Relaxed surfaces of PON9 (P21/c)

Miller indices refer to the conventional cell with roughly a = 7.1 Å, b = 12.2 Å, c = 7.7 Å, beta = 111.9°. A slab's termination, or an adsorbate's site, needn't be the most stable one. Unless it was free, the lattice is the bulk crystal's, which may come from another functional.

A (100) slab (72 N, 8 O and 8 P atoms), relaxed in r2SCAN+rVV10:
88
Lattice="7.6417 0 0 0 12.0189 0 0 0 25.0913" pbc="T T F"
N 1.525 1.288 6.82
N 5.346 4.722 6.82
N 2.469 8.6 7.238
N 6.29 9.429 7.238
N 2.42 6.114 7.261
N 6.241 11.915 7.261
N 7.105 7.235 7.449
N 6.752 8.302 7.411
N 2.931 9.727 7.411
N 3.284 10.793 7.449
N 5.561 0.838 7.649
N 1.74 5.172 7.649
N 1.731 1.31 7.925
N 4.932 1.741 7.878
N 1.111 4.268 7.878
N 5.552 4.7 7.925
P 2.895 7.351 8.273
P 6.716 10.677 8.273
O 4.29 7.358 8.722
O 0.469 10.67 8.722
N 2.089 1.345 9.101
N 5.91 4.664 9.101
N 1.728 7.378 9.477
N 5.549 10.651 9.477
O 7.181 1.306 9.884
O 3.36 4.704 9.884
P 0.937 1.325 10.321
P 4.758 4.684 10.321
N 2.063 7.362 10.658
N 6.564 7.751 10.73
N 2.744 10.277 10.73
N 5.884 10.666 10.658
N 5.939 6.846 10.96
N 2.118 11.183 10.96
N 4.368 1.233 11.065
N 4.723 2.297 11.133
N 0.902 3.713 11.133
N 0.547 4.776 11.065
N 1.445 0.111 11.349
N 1.368 2.591 11.332
N 5.188 3.419 11.332
N 5.266 5.898 11.349
N 2.249 7.361 11.767
N 6.07 10.667 11.767
N 6.651 1.352 13.324
N 2.83 4.658 13.324
N 7.455 6.121 13.742
N 3.634 11.908 13.742
N 7.532 8.6 13.76
N 3.711 9.428 13.76
N 4.532 7.242 14.027
N 4.176 8.306 13.959
N 0.355 9.722 13.959
N 0.711 10.786 14.027
N 2.961 0.836 14.131
N 6.782 5.173 14.131
N 6.836 1.353 14.433
N 2.335 1.742 14.361
N 6.156 4.268 14.361
N 3.015 4.657 14.433
P 0.32 7.335 14.77
P 4.141 10.693 14.77
O 1.719 7.315 15.208
O 5.54 10.713 15.208
N 7.172 1.368 15.614
N 3.351 4.641 15.614
N 6.811 7.354 15.991
N 2.99 10.674 15.991
O 4.609 1.349 16.369
O 0.788 4.661 16.369
P 6.005 1.342 16.819
P 2.184 4.668 16.819
N 7.168 7.319 17.166
N 3.967 7.751 17.213
N 0.147 10.278 17.213
N 3.347 10.709 17.166
N 3.338 6.847 17.443
N 7.159 11.181 17.443
N 1.794 1.226 17.642
N 5.615 4.783 17.642
N 2.148 2.292 17.681
N 5.969 3.717 17.681
N 6.48 0.104 17.83
N 2.659 5.905 17.83
N 6.431 2.59 17.853
N 2.61 3.419 17.853
N 7.374 7.297 18.271
N 3.553 10.731 18.271

A (11-1) slab (72 N, 8 O and 8 P atoms), relaxed in r2SCAN+rVV10:
88
Lattice="8.2337 0 0 -3.5202 13.44 0 0 0 25.179" pbc="T T F"
N 1.352 6.82 6.919
N 3.101 9.549 7.09
N 2.354 6.513 7.323
N 3.501 6.204 7.656
N 2.781 10.339 7.823
N 7.176 2.264 7.975
N -0.744 12.351 8.007
N 4.043 2.177 8.134
N -0.048 2.103 8.443
N 4.329 3.196 8.515
N 2.298 11.168 8.595
O 4.529 12.603 8.694
N 1.103 1.997 8.856
N 4.787 4.264 8.929
N -0.938 12.936 8.945
P 3.745 5.55 9.189
P 3.324 12.203 9.423
N 5.108 8.843 9.542
N 4.945 7.739 9.675
N 2.174 13.369 9.749
N -0.17 6.857 9.813
O 2.161 8.195 9.799
O 2.525 5.238 9.937
N 4.89 6.533 9.899
N 2.498 0.068 10.031
N -0.266 5.663 10.077
N -0.46 4.568 10.241
P 1.376 1.254 10.346
P 0.955 7.843 10.555
N 5.601 0.458 10.851
N -0.104 9.106 10.852
N 3.566 11.466 10.913
O 0.172 0.905 11.107
N 2.443 2.289 11.123
N 0.34 10.209 11.171
N 4.705 11.242 11.313
N 0.611 11.259 11.463
N 5.406 1.003 11.815
N -2.54 10.98 11.78
N 2.003 3.146 11.889
N 1.207 7.132 12.054
N 4.887 4.054 12.261
N 2.35 6.923 12.45
N 1.735 3.96 12.616
N -1.735 6.788 12.563
N 5.883 3.825 12.729
N 3.347 6.694 12.918
N 7.027 3.616 13.125
N 6.23 7.602 13.29
N 2.828 9.745 13.364
N -0.98 13.208 13.399
N 4.103 12.929 13.716
N 0.009 12.946 13.866
N 7.894 0.539 14.008
N 5.791 8.459 14.056
O -0.172 9.843 14.072
N 0.104 1.643 14.327
N 2.633 10.29 14.328
N 1.147 12.722 14.266
P 7.279 2.905 14.624
P -1.376 9.494 14.833
N 0.46 6.18 14.938
N 0.266 5.085 15.102
N -2.498 10.68 15.148
O 5.709 5.51 15.242
N 3.344 4.215 15.28
O 6.073 2.553 15.38
N 0.17 3.891 15.366
N 2.54 10.819 15.43
N 3.289 3.009 15.504
N 3.126 1.905 15.637
P 1.39 11.985 15.756
P 4.488 5.198 15.99
N -2.582 11.252 16.234
N 3.447 6.484 16.251
N -1.103 8.751 16.323
O 0.185 11.585 16.485
N 2.416 13.02 16.584
N 3.905 7.552 16.664
N 0.048 8.645 16.736
N 4.191 8.571 17.045
N 1.058 8.484 17.205
N -2.776 11.837 17.172
N 5.453 0.41 17.356
N 4.733 4.544 17.523
N 5.88 4.235 17.856
N 5.133 1.199 18.089
N 6.882 3.928 18.26

A (10-1) slab (72 N, 8 O and 8 P atoms), relaxed in r2SCAN+rVV10:
88
Lattice="8.2337 0 0 0 12.0189 0 0 0 28.1995" pbc="T T F"
N 2.501 1.238 6.961
N 3.503 1.327 7.464
N 4.649 1.452 7.9
N 1.87 7.313 8.752
O 3.299 10.779 8.889
N 1.556 8.343 9.073
N 6.144 10.016 9.151
N 1.075 9.425 9.41
N 6.039 11.1 9.425
N 0.932 11.901 9.522
P 4.887 1.372 9.567
P 2.094 10.718 9.719
N 6.091 0.252 9.799
N 0.103 4.78 9.804
N 5.894 2.673 9.895
N 5.44 3.817 9.864
N 5.158 4.907 9.864
N 0.854 0.847 10.275
N 1.109 4.707 10.299
O 3.654 1.294 10.356
N 2.259 4.61 10.72
N 0.668 1.763 10.9
N 3.894 7.769 11.209
N 2.339 10.682 11.383
N 3.728 6.845 11.827
O 0.949 7.293 11.786
N 3.478 10.666 11.836
N 7.638 10.77 12.02
N 7.364 9.695 12.197
P 2.539 4.66 12.379
N 6.877 6.074 12.41
N 6.921 8.56 12.374
N 4.472 10.641 12.363
N 3.668 5.873 12.574
P 7.99 7.297 12.639
N 3.608 3.402 12.659
N 6.022 1.297 12.97
N 3.168 2.301 12.991
O 1.342 4.676 13.226
N 6.77 5.139 13.196
N 2.899 1.257 13.306
N 7.026 1.295 13.476
N 6.571 4.244 13.845
N 8.176 1.308 13.906
N 0.028 7.318 14.294
N 1.633 10.253 14.354
N 1.178 7.305 14.723
N 5.305 7.267 14.893
O 6.862 10.686 14.974
N 1.434 11.148 15.004
N 2.182 7.306 15.229
N 5.036 8.31 15.208
N 4.596 9.412 15.54
P 0.214 1.288 15.561
N 4.536 11.883 15.625
N 1.327 0.065 15.79
N 1.283 2.551 15.825
N 3.732 4.632 15.837
P 5.665 10.669 15.82
N 0.84 3.685 16.003
N 0.566 4.761 16.179
N 4.476 0.836 16.372
O 7.255 1.283 16.413
N 4.726 4.657 16.364
N 5.865 4.673 16.817
N 4.31 1.759 16.99
N 7.536 7.772 17.3
N 5.945 10.619 17.479
O 4.55 7.304 17.843
N 7.35 6.857 17.925
N 7.095 10.717 17.9
N 2.31 8.683 18.305
N 2.764 9.826 18.335
N 3.046 10.916 18.336
N 2.113 6.262 18.401
N 8.101 10.79 18.396
P 6.11 4.709 18.481
P 3.317 7.382 18.632
N 7.272 5.892 18.677
N 7.129 3.416 18.79
N 2.165 5.091 18.775
N 2.06 4.007 19.049
N 6.648 2.333 19.126
O 4.905 4.769 19.31
N 6.334 1.303 19.448
N 3.555 7.461 20.299
N 4.701 7.337 20.736
N 5.703 7.247 21.239

A (12-1) slab (108 N, 12 O and 12 P atoms), relaxed in r2SCAN+rVV10:
132
Lattice="8.2337 0 0 1.1933 17.005 0 0 0 29.8364" pbc="T T F"
N 7.726 14.229 6.81
N 7.402 14.748 7.752
N 3.915 9.257 8.066
N 4.677 10.076 8.182
N 5.527 10.966 8.168
N 3.898 16.587 8.518
N 6.912 15.294 8.745
O 9.154 16.599 9.273
O 7.442 12.265 9.388
N 7.144 2.784 9.521
P 6.165 11.588 9.581
N 3.699 16.833 9.595
N 4.013 2.64 9.689
N 8.15 2.477 9.919
N 1.384 7.374 9.884
P 7.946 16.008 9.854
N 4.877 12.508 10.143
N 2.388 7.008 10.231
N 1.065 2.236 10.281
N 4.318 3.495 10.352
N 5.618 0.015 10.542
N 3.539 6.673 10.52
N 6.158 10.258 10.624
N 2.409 0.01 10.808
N 5.113 13.501 10.831
N 3.009 9.903 11.025
N 4.795 4.388 11.058
N 7.214 9.915 11.148
N 8.195 14.877 11.071
N 1.066 14.363 11.209
N 2.034 13.833 11.431
N 5.214 14.435 11.447
P 1.318 1.073 11.476
P 3.761 5.523 11.731
N 8.123 9.527 11.685
N 5.537 0.159 11.757
N 2.741 10.426 11.982
O 0.108 0.54 12.107
O 2.533 4.983 12.32
N 7.787 4.248 12.412
N 2.41 1.802 12.522
N 7.992 5.333 12.624
N 4.907 6.204 12.734
N 5.355 0.366 12.847
N 8.1 6.546 12.77
N 7.522 12.38 12.816
N 4.978 7.415 12.917
N 2.301 10.974 12.991
O 2.203 7.797 13.246
N 5.158 8.499 13.154
N 1.991 2.365 13.532
O 4.564 12.276 13.476
P 0.988 7.212 13.818
N 7.312 12.599 13.898
N 3.693 15.637 13.88
N 4.88 3.146 14.14
P 3.352 11.701 14.068
N 8.806 15.295 14.129
N 4.688 15.262 14.249
N 5.873 2.791 14.532
N 1.74 2.898 14.489
N 8.161 8.287 14.543
N 5.83 14.942 14.563
N 2.229 12.744 14.729
N 9.065 16.23 14.695
N 7.012 2.484 14.869
N 1.222 6.01 14.967
N 8.596 9.27 15.141
N 7.198 12.756 15.108
N 0.073 0.208 15.294
N 6.494 5.597 15.347
N 2.361 5.704 15.305
N 3.597 10.558 15.273
N 4.739 10.237 15.588
N 3.354 5.348 15.696
N 8.855 10.205 15.708
P 6.075 13.798 15.768
N 2.115 12.901 15.939
P 7.246 1.283 16.018
N 5.734 9.863 15.956
N 6.243 6.13 16.304
O 4.863 13.223 16.36
O 6.03 0.697 16.591
N 4.269 17 16.683
N 7.126 14.526 16.845
N 3.256 1.08 16.92
N 2.879 8.129 16.99
N 1.905 13.12 17.021
N 8.368 1.949 17.066
N 3.327 2.291 17.102
N 0.242 3.162 17.213
N 5.824 6.693 17.314
N 0.446 4.247 17.424
O 5.701 3.511 17.517
O 8.126 7.955 17.73
N 6.686 15.074 17.854
P 4.473 2.972 18.106
N 2.697 8.335 18.08
N 1.304 15.972 18.151
P 6.915 7.422 18.361
N 4.213 11.065 18.389
N 7.393 11.667 18.405
N 8.361 11.137 18.627
N 2.213 15.585 18.688
N 3.439 4.107 18.778
N 1.232 10.623 18.766
N 6.418 15.597 18.812
N 5.825 8.485 19.028
N 4.314 11.999 19.005
N 3.269 15.241 19.213
N 4.695 1.822 19.317
N 2.615 8.48 19.295
N 3.916 4.999 19.484
N 5.846 1.487 19.606
N 7.169 6.259 19.556
N 4.55 12.992 19.694
N 8.317 6.017 19.917
N 6.85 1.12 19.952
P 1.481 9.492 19.982
N 4.22 5.855 20.147
N 5.728 8.667 20.241
N 1.09 5.711 20.315
P 3.262 13.912 20.255
O 1.985 13.235 20.448
O 8.507 8.901 20.564
N 2.515 10.206 21.091
N 5.529 8.913 21.318
N 3.9 14.534 21.668
N 4.75 15.424 21.654
N 5.512 16.243 21.77
N 2.025 10.752 22.085
N 1.701 11.271 23.027

A (011) slab (72 N, 8 O and 8 P atoms), relaxed in r2SCAN+rVV10:
88
Lattice="6.9693 0 0 -2.8104 13.9625 0 0 0 26.8085" pbc="T T F"
N 5.489 3.51 6.782
N 5.223 6.991 6.835
N 5.516 2.429 7.094
N 5.45 1.219 7.311
N 4.792 6.445 7.715
N 0.891 0.305 7.937
N 2.772 13.014 8.494
P 6.319 0.541 8.575
N 1.862 0.62 8.628
N 4.191 5.848 8.607
N 3.856 10.936 8.611
N 3.398 11.962 8.569
N 0.042 11.535 8.769
N 2.811 0.887 9.17
N -0.438 4.872 9.38
O -0.718 7.969 9.515
N -0.048 10.873 9.674
O 6.27 1.276 9.841
N 4.188 3.722 9.895
P 4.971 5.209 9.929
N 0.518 5.278 10.038
N 2.653 8.469 10.118
N 1.459 5.587 10.571
N 3.617 8.72 10.64
N -0.068 10.241 10.73
P -0.824 8.742 10.753
O -2.097 12.752 10.787
N 4.195 3.028 10.912
O 4.891 5.917 11.21
N 4.592 9.059 11.306
N 1.291 13.086 11.448
N 4.125 2.307 11.771
N 2.247 13.386 11.959
N 0.769 2.041 12.136
N 0.327 3.076 12.114
N -0.037 8.172 12.111
P -2.198 13.464 12.065
N 1.378 0.98 12.189
N 3.213 13.756 12.619
N 2.4 10.555 12.921
N 2.731 7.131 13.039
N -0.627 7.571 13.002
N 2.787 6.038 13.294
N 2.756 4.817 13.446
N -1.407 12.762 13.362
N -1.439 11.541 13.515
N 1.975 10.008 13.807
N -1.382 10.448 13.769
N -1.051 7.024 13.887
N 5.104 3.823 14.189
N 2.781 2.637 14.62
N 3.832 0.541 14.695
N 3.39 1.575 14.673
P 3.547 4.116 14.744
N 1.386 9.407 14.698
N 6.071 4.193 14.85
N 0.034 1.309 15.037
N 0.058 4.493 15.361
N 3.726 8.52 15.502
O 3.427 11.662 15.599
N -0.036 0.589 15.897
O 3.445 4.828 16.021
N 1.417 7.338 16.079
P 2.172 8.838 16.055
N 4.7 8.859 16.168
N -0.11 11.992 16.237
N -1.304 9.11 16.69
N 0.83 12.302 16.771
P 3.346 12.37 16.88
N 4.13 13.857 16.914
O 4.859 2.34 16.968
N 1.396 6.706 17.135
O 2.067 9.61 17.294
N 1.787 12.707 17.428
N 1.348 2.73 17.639
N 1.307 6.044 18.039
N 2.297 2.996 18.18
P 4.809 3.076 18.234
N 4.92 5.617 18.239
N 4.462 6.643 18.197
N 4.127 11.731 18.201
N 5.545 4.566 18.314
N 3.268 3.311 18.871
N 3.526 11.134 19.093
N 5.679 2.398 19.498
N 5.612 1.188 19.714
N 5.639 0.107 20.027
N 3.095 10.588 19.974

A (001) slab (72 N, 8 O and 8 P atoms), relaxed in r2SCAN+rVV10:
88
Lattice="6.9693 0 0 0 12.0189 0 0 0 30.4286" pbc="T T F"
N 6.241 9.992 7.178
N 5.884 10.994 7.537
N 5.35 0.039 7.849
N 5.288 2.494 7.903
N 0.711 1.331 7.987
N 5.415 3.652 8.3
N 5.445 4.748 8.556
P 6.134 1.256 8.661
N 1.669 1.335 8.763
N 2.602 1.357 9.39
O 0.595 10.779 9.719
O 6.108 1.293 10.126
N 5.345 7.766 10.328
N 3.988 10.621 10.515
N 4.897 6.863 10.826
N 1.543 7.371 10.829
N 4.953 10.662 11.092
P 0.511 10.73 11.18
N 4.282 5.921 11.312
N 1.393 8.383 11.293
N 4.219 3.437 11.374
N 6.588 4.643 11.472
N 5.931 10.699 11.833
N 4.156 2.338 11.927
N 1.307 9.448 11.906
P 5.039 4.685 12.134
N 1.276 11.925 12.061
N 0.59 4.675 12.226
N 4.02 1.298 12.328
N 0.677 0.877 12.507
N 1.542 4.686 12.824
N 0.244 1.802 12.979
O 6.347 7.333 13.159
O 4.968 4.682 13.598
N 2.772 7.356 13.886
N 3.744 10.306 13.962
N 3.725 7.36 14.484
N 3.307 11.209 14.468
P 6.245 7.356 14.621
N 6.912 10.847 14.648
N 6.925 9.764 14.947
N 2.702 0.136 14.961
N 2.692 2.611 15.037
N 5.035 1.373 15.182
N 4.688 7.383 15.246
N 0.061 8.621 15.391
N 2.798 3.755 15.481
N 0.052 6.145 15.468
P 3.478 1.346 15.807
N 2.811 4.838 15.78
N 5.998 1.351 15.945
N 6.416 5.2 15.961
N 6.951 1.346 16.542
N 5.979 4.296 16.466
O 4.755 10.692 16.83
O 3.376 1.324 17.269
N 2.509 7.811 17.449
N 1.211 10.695 17.605
N 2.077 6.887 17.922
N 5.703 7.308 18.1
N 2.164 10.685 18.202
P 4.684 10.694 18.294
N 1.478 5.915 18.368
N 1.447 3.438 18.522
N 5.567 8.348 18.501
N 3.792 4.689 18.596
N 3.135 10.652 18.956
N 1.361 2.374 19.135
N 5.504 9.446 19.055
N 5.441 11.931 19.116
P 2.243 4.721 19.249
N 4.77 4.653 19.337
N 4.826 0.854 19.603
N 1.21 1.362 19.6
N 5.735 4.612 19.914
N 4.378 1.757 20.1
O 3.615 7.302 20.302
O 2.159 4.769 20.71
N 0.152 7.367 21.039
N 1.085 7.344 21.666
P 3.589 7.266 21.768
N 4.278 10.757 21.872
N 4.308 9.661 22.129
N 2.043 7.34 22.442
N 4.435 8.504 22.526
N 4.373 6.049 22.579
N 3.839 4.984 22.892
N 3.482 3.983 23.251

A (110) slab (72 N, 8 O and 8 P atoms), relaxed in r2SCAN+rVV10 with the first 49 atoms held:
88
Lattice="7.6417 0 0 2.5631 13.6549 0 0 0 28.8455" pbc="T T F"
N 1.095 4.438 11.397
N 5.582 4.763 11.644
N 1.719 5.343 11.634
N 4.665 12.131 11.706
O 7.187 0.906 11.764
N 2.39 6.361 11.751
P 0.939 0.694 12.164
N 8.635 11.287 12.187
N 7.096 7.208 12.524
N 3.994 12.788 12.493
N 5.924 4.202 12.681
N 4.367 0.245 12.775
N 2.452 8.536 12.942
N 6.739 8.175 12.971
P 2.882 6.943 13.236
N 4.723 1.149 13.338
N 6.272 9.256 13.33
O 3.366 3.853 13.353
O 4.276 6.726 13.632
N 2.918 9.43 13.648
N 1.369 1.323 13.656
P 4.76 3.636 13.75
N 5.19 2.043 14.044
N 0.903 2.404 14.015
N 3.275 10.334 14.21
N 1.718 6.377 14.304
N 8.187 3.371 14.461
N 6.211 11.446 14.492
P 6.703 9.885 14.822
N 9.212 12.947 14.798
N 5.251 4.218 15.235
O 8.097 9.673 15.222
N 2.059 5.816 15.341
N 5.539 12.102 15.279
N 5.923 5.236 15.351
N 6.547 6.141 15.589
N 9.403 12.413 15.769
N 5.538 9.303 15.882
N 4.916 12.798 15.905
N 2.251 5.298 16.321
N 2.828 2.205 16.369
N 2.726 8.36 16.785
N 9.745 11.855 16.808
N 5.88 8.745 16.921
N 6.174 1.362 17.102
N 3.019 1.687 17.349
N 6.797 2.267 17.339
N 2.102 9.055 17.411
O 7.187 11.485 17.468
N 2.4 10.343 6.92
N 9.556 11.275 7.319
N 8.955 12.305 7.636
N 6.171 0.857 8.769
N 1.578 2.245 9.029
P 9.297 12.985 9.131
N 5.536 1.523 9.579
O 3.045 12.824 9.564
N 1.766 1.776 10.034
N 4.934 2.222 10.222
N 8.122 12.365 10.162
N 5.39 5.291 10.67
N 2.103 1.296 11.114
N 5.288 11.427 11.091
N 8.453 11.813 11.209
N 7.446 3.304 17.444
N 6.081 8.224 17.897
P 8.581 11.273 17.867
N 9.058 9.709 18.185
N 3.361 1.112 18.378
N 4.364 10.763 18.513
N 7.725 5.456 18.698
P 8.025 3.819 18.921
O 0.8 0.708 19.027
N 4.731 11.683 19.046
N 8.534 6.242 19.194
O 1.764 3.506 19.296
P 2.196 0.527 19.438
N 9.004 11.89 19.365
N 1.574 7.039 19.6
N 5.211 12.591 19.721
N 8.547 12.965 19.75
N 6.826 3.312 19.982
N 5.636 0.267 20.225
N 2.645 1.104 20.932
N 7.152 2.766 21.036
N 3.342 2.102 21.084
N 3.981 2.985 21.358
N 7.334 2.256 22.021

A (111) slab (108 N, 12 O and 12 P atoms), relaxed in r2SCAN+rVV10:
132
Lattice="12.0888 0 0 5.638 12.6979 0 0 0 27.851" pbc="T T F"
N 5.899 8.816 6.725
N 5.591 11.145 6.845
N 5.75 9.923 6.855
N 7.125 5.561 7.042
N 7.783 6.383 7.432
N 11.863 0.786 7.636
N 8.565 7.286 7.726
N 11.089 1.68 7.965
N 10.436 2.571 8.17
P 5.335 11.955 8.29
N 11.38 5.641 8.372
N 8.624 9.636 8.546
N 15.792 11.708 8.629
N 2.547 1.636 9.208
P 8.483 8.087 9.18
N 9.007 10.552 9.273
N 10.99 5.283 9.364
O 6.262 11.603 9.369
N 6.864 7.973 9.634
N 15.473 11.362 9.768
N 9.353 11.467 9.826
O 8.097 5.109 9.892
N 8.188 1.398 10.128
N 2.131 1.336 10.209
O 9.467 7.758 10.217
N 10.693 4.872 10.483
N 12.637 7.457 10.599
O 11.312 1.168 10.683
N 8.543 2.279 10.73
N 13.803 4.271 10.805
N 6.594 7.534 10.751
N 12.34 8.53 10.751
N 12.021 9.718 10.759
N 15.078 11.033 10.767
P 9.074 4.726 10.912
N 2.384 5.059 11.246
N 1.806 1.007 11.348
N 8.935 3.159 11.496
N 3.184 5.915 11.605
N 12.001 12.07 11.576
P 12.272 0.845 11.743
N 5.558 0.266 11.797
N 6.24 7.162 11.751
N 4.888 1.162 11.916
N 7.13 10.214 11.997
P 11.844 10.538 12.211
N 6.485 11.121 12.162
N 5.911 4.071 12.359
N 8.989 5.48 12.401
N 15.34 8.263 12.432
N 5.717 12.031 12.449
N 10.211 10.404 12.576
N 9.768 6.37 12.719
N 11.847 2.908 13.121
P 3.024 6.721 13.058
N 10.43 7.182 13.129
N 9.096 0.351 13.168
N 12.098 1.704 13.17
N 11.615 4.003 13.216
N 15.582 9.188 13.208
N 5.446 3.772 13.338
O 12.779 10.155 13.273
N 13.473 6.638 13.399
O 2.521 3.706 13.703
N 9.869 10.038 13.698
N 15.813 10.111 13.806
N 8.364 12.641 14.045
O 3.93 6.348 14.148
N 8.67 0.017 14.153
N 5.067 3.416 14.452
N 13.094 6.283 14.513
N 2.957 0.866 14.643
N 6.924 6.051 14.635
O 11.399 12.597 14.578
N 8.11 2.873 14.722
N 6.693 7.146 14.73
N 6.441 8.351 14.681
N 9.443 9.703 14.683
P 3.427 3.334 14.793
N 8.771 3.685 15.132
N 13.966 12.348 15.275
N 3.2 1.791 15.419
N 6.372 10.721 15.402
N 9.55 4.575 15.45
N 12.629 5.984 15.492
P 12.334 12.215 15.64
N 5.604 11.632 15.689
N 13.652 8.892 15.935
N 17.048 12.538 15.854
N 12.3 2.892 16.1
P 6.268 9.21 16.108
N 12.982 9.788 16.054
N 3.267 4.139 16.246
N 12.176 10.683 16.275
N 9.604 6.895 16.355
N 4.645 9.047 16.503
N 4.067 4.996 16.605
P 9.465 5.328 16.939
N 4.737 5.783 17.046
N 6.519 0.337 17.092
N 6.2 1.524 17.1
N 11.946 2.521 17.1
N 9.997 7.775 17.121
N 9.1 11.72 17.084
O 7.228 8.887 17.168
N 5.902 2.598 17.252
N 7.847 5.182 17.368
O 9.072 2.296 17.634
N 4.319 8.718 17.642
N 10.351 8.656 17.723
O 10.443 4.945 17.959
N 14.824 11.285 18.025
N 8.704 11.391 18.083
N 11.676 2.082 18.217
N 7.55 4.771 18.487
O 5.826 11.149 18.482
N 3.904 8.419 18.643
N 15.171 12.2 18.578
P 10.057 1.967 18.671
N 8.385 11.044 19.222
N 9.915 0.418 19.305
N 7.16 4.414 19.479
P 6.754 10.798 19.561
N 8.104 7.483 19.681
N 7.45 8.375 19.885
N 9.974 2.769 20.125
N 6.677 9.268 20.215
N 10.757 3.672 20.419
N 11.415 4.493 20.809
N 0.701 0.131 20.996
N 6.498 11.608 21.006
N 0.551 1.239 21.126

A (010) slab (36 N, 4 O and 4 P atoms), relaxed in r2SCAN+rVV10:
44
Lattice="6.9693 0 0 -2.8104 7.1062 0 0 0 29.2111" pbc="T T F"
N 1.918 6.475 7.279
N 2.383 5.889 8.118
N 2.846 5.138 8.977
N 0.47 3.031 9.837
N 0.119 6.404 10.112
N -0.854 5.847 10.201
N -1.844 5.128 10.31
P 3.595 5.819 10.316
O 6.335 0.175 10.368
N 0.888 2.521 10.745
N 2.82 4.924 11.493
N 1.478 2.019 11.7
N 3.417 4.495 12.477
N 0.087 4.698 12.841
N 4.159 0.535 12.858
N 5.117 1.124 12.87
P 0.67 1.219 12.921
N 6.089 1.873 12.899
O -2.066 6.862 12.962
N 3.85 4.035 13.407
N 0.02 5.056 13.904
N 1.44 2.009 14.185
N 0.035 5.562 15.026
N 1.426 1.503 15.307
N 5.255 0.482 15.804
O -0.661 3.309 16.249
N 3.712 4.677 16.341
P -0.735 4.772 16.291
N 4.684 5.426 16.312
N 1.492 1.145 16.37
N 2.753 4.088 16.353
N 4.823 0.941 16.734
N 0.073 5.572 17.511
N 4.225 1.371 17.718
N -0.517 6.074 18.466
O 4.93 3.728 18.843
N -0.439 1.575 18.901
P 5 2.266 18.895
N 0.551 2.294 19.01
N 1.524 2.851 19.099
N -0.935 6.584 19.374
N 4.252 1.585 20.234
N 3.788 2.336 21.093
N 3.323 2.922 21.932

A (101) slab (108 N, 12 O and 12 P atoms), relaxed in r2SCAN+rVV10:
132
Lattice="12.0189 0 0 0 12.0888 0 0 0 29.2366" pbc="T T F"
N 9.482 0.029 6.993
N 11.948 0.154 7
N 0.93 0.868 7.047
N 1.879 1.461 6.963
N 8.324 11.979 7.386
N 7.229 11.849 7.609
P 10.717 0.252 8.109
N 1.303 9.496 8.216
N 10.613 1.883 8.525
N 4.239 10.623 8.945
N 8.576 9.085 9.028
N 6.089 9.182 9.019
N 5.144 9.962 9.039
O 10.695 11.408 9.241
N 1.295 9.899 9.266
N 9.677 8.689 9.411
N 10.72 8.33 9.627
N 10.647 2.183 9.72
O 1.227 0.71 9.785
P 7.327 9.252 10.134
N 4.784 6.363 10.17
N 1.293 10.212 10.454
N 7.379 10.871 10.59
N 10.655 2.559 10.779
N 1.724 7.133 10.836
P 1.272 11.835 10.886
N 0.832 6.469 11.001
N 9.431 5.64 11.098
N 11.92 5.675 11.065
N 4.649 0.721 11.227
N 4.733 6.759 11.221
O 7.33 8.271 11.224
N 3.63 0.338 11.509
N 8.303 5.366 11.505
N 7.233 5.11 11.739
O 4.701 9.657 11.774
N 7.334 11.16 11.784
N 2.559 12.006 11.946
N 11.138 11.15 12.055
N 0.076 11.916 12.05
P 10.695 5.832 12.187
N 10.226 10.503 12.176
N 1.407 2.91 12.358
N 4.664 7.063 12.41
N 10.683 7.467 12.567
N 7.313 11.534 12.844
P 4.686 8.678 12.865
N 4.325 3.929 12.956
N 5.222 3.276 13.142
N 6.155 2.489 13.226
N 8.638 2.422 13.257
O 10.692 4.909 13.325
N 1.221 9.313 13.306
N 1.397 3.374 13.383
N 2.293 9.078 13.547
N 9.764 2.167 13.686
O 1.359 6.297 13.739
N 10.675 7.813 13.746
N 10.83 1.925 13.945
N 6.85 8 14.017
N 3.425 8.819 13.959
N 5.906 8.779 14.002
N 7.754 7.342 14.142
P 7.382 2.655 14.342
N 4.647 11.895 14.453
N 1.399 3.754 14.552
N 7.409 4.297 14.685
N 10.656 8.244 14.784
P 1.372 5.396 14.895
N 1.744 0.709 15.095
N 0.841 0.051 15.22
N 11.915 11.36 15.235
N 4.821 6.126 15.292
N 9.434 11.32 15.278
N 4.666 0.238 15.491
O 7.369 1.754 15.498
N 3.755 5.884 15.55
N 8.303 11.062 15.69
O 4.682 3.142 15.912
N 7.406 4.677 15.854
N 7.231 10.827 15.93
N 0.146 5.561 16.011
N 2.629 5.629 15.979
N 11.231 4.774 16.094
N 10.334 4.122 16.28
N 1.303 8.605 16.393
P 10.696 11.462 16.372
N 4.674 0.584 16.67
N 10.673 0.988 16.826
N 7.416 5.14 16.878
P 4.685 2.219 17.05
N 4.217 9.637 17.061
N 6.085 8.224 17.186
N 5.129 8.989 17.182
N 8.569 8.133 17.291
N 1.224 2.941 17.497
N 1.324 8.979 17.453
O 10.71 10.483 17.463
N 2.293 2.684 17.732
N 9.64 7.712 17.728
N 10.742 1.292 18.016
N 10.658 7.329 18.01
O 1.32 11.868 18.012
N 3.422 2.411 18.138
N 6.841 1.581 18.236
N 5.91 2.376 18.171
N 7.734 0.918 18.401
P 7.281 8.304 18.351
N 4.645 5.491 18.458
N 1.37 9.268 18.647
N 7.302 9.928 18.783
N 10.793 1.688 19.067
P 1.318 10.887 19.103
N 4.638 5.868 19.517
O 7.237 7.34 19.452
N 4.71 11.809 19.61
N 3.668 11.45 19.826
O 4.686 8.731 19.996
N 7.305 10.241 19.971
N 11.153 10.177 20.197
N 0.08 10.958 20.218
N 2.567 11.055 20.209
N 10.249 9.517 20.291
N 4.603 6.168 20.712
N 7.312 10.644 21.021
P 4.707 7.799 21.128
N 1.219 8.29 21.628
N 2.315 8.16 21.851
N 6.939 7.183 22.19
N 5.938 7.897 22.236
N 3.473 8.022 22.244
N 7.889 6.589 22.273
